Sc2N (I41/amd)

This crystal was derived from Sc2O (I41/amd; itself a constructed crystal) by replacing O by N.

Method
r2SCAN: meta-GGA DFT (our DFT code), gave the structure
PBEsol: plane-wave DFT (our DFT code), relaxed for itself

Computing times, on virtual CPUs of a shared AMD EPYC server
Method | k-points | One run
r2SCAN (our DFT code) | 10×10×10 | 47 s on 1 CPU
PBEsol (our DFT code) | 10×10×10 | 23 s on 1 CPU
r2SCAN-L (VASP) | 10×10×10 | not given
r2SCAN+D3(BJ)-ATM (our DFT code) | 10×10×10 | 34 s on 1 CPU
HSE06 (our DFT code) | 8×8×8 | 56 s on 4 CPUs
HSE12s (our DFT code) | 8×8×8 | 76 s on 4 CPUs
One run is the wall time to compute the 6-atom cell from scratch, at fixed geometry with those k-points, plus any analysis of its bands, orbitals and charges, which differs between methods.

The plasma energy is the unscreened one, from the bands' slopes on the Fermi surface, which was sampled on a fine grid of its own, and not on the k-mesh. It is not the plasmon's energy, which is shifted by transitions between bands. Among metals that have been measured, Drude fits to optical data mostly come within 10% of such values for simple and noble metals. They are up to about 40% lower for transition metals and their compounds, and lower still for strongly correlated ones. The mean over directions is a root mean square. The resistivity is only the part that phonons cause in a perfect, ordered crystal, by the Boltzmann equation with harmonic phonons and no thermal expansion. In tests, half of 74 compounds measured 1.1 to 2 times r2SCAN's value, or 1.2 to 2.1 times PBEsol's, in part from their defects. A quarter measured more, carbides often several times as much, and a few about a third less than was computed. With a mean free path under about 3 nm a real metal's resistivity begins to saturate. That is left out, and may be why PBEsol puts titanium's and vanadium's about 25% high. Vanadium's is 60% high in r2SCAN, which makes its coupling too strong. The mean over directions is the inverse of the mean conductivity, and is near a polycrystal's value.

Properties
Method | Formation energy (eV/atom) | Volume per atom (Å³) | Resistivity from phonons at 300 K (mean over directions), in μΩ cm | Drude plasma energy (mean over directions), in eV
r2SCAN | −1.418 | 15.97 | 97.1 | 2.46
PBEsol | −1.356 | 15.53 | 74.6 | 2.80

It has no band gap in r2SCAN, and the states at the Fermi level are mainly Sc d. It has none in HSE06 or HSE12s either.

Stability
At 0 K, r2SCAN finds no imaginary vibration in a supercell of 162 atoms.

Structure
The crystal is tetragonal (I41/amd). Its primitive cell in POSCAR format:
Sc2N
1.0
0 -4.4549 0
-4.4549 0 0
2.2275 -2.2275 -4.8279
N Sc
2 4
Direct
0.25 0.25 0.5
0.5 0.5 0
0.7313 0.2687 0.5374
0.0187 0.4813 0.9626
0.4813 0.0187 0.0374
0.2687 0.7313 0.4626